Relaxed surfaces of ZrNbB2 (Amm2)

Miller indices refer to the conventional cell with roughly a = 3.2 Å, b = 3.4 Å, c = 9.1 Å. A slab's termination, or an adsorbate's site, needn't be the most stable one. Unless it was free, the lattice is the bulk crystal's, which may come from another functional.

A (001) slab (6 B, 3 Nb and 3 Zr atoms), relaxed in r2SCAN with the first 4 atoms held:
12
Lattice="3.1857 0 0 0 3.4119 0 0 0 26.7959" pbc="T T F"
Zr 0 1.706 12.083
B 1.593 0 13.008
B 0 0 13.977
Nb 1.593 1.706 14.713
Zr 0 0 7.527
B 1.593 1.706 8.446
B 0 1.706 9.353
Nb 1.593 0 10.09
Zr 0 0 16.676
B 1.593 1.706 17.613
B 0 1.706 18.543
Nb 1.593 0 19.242
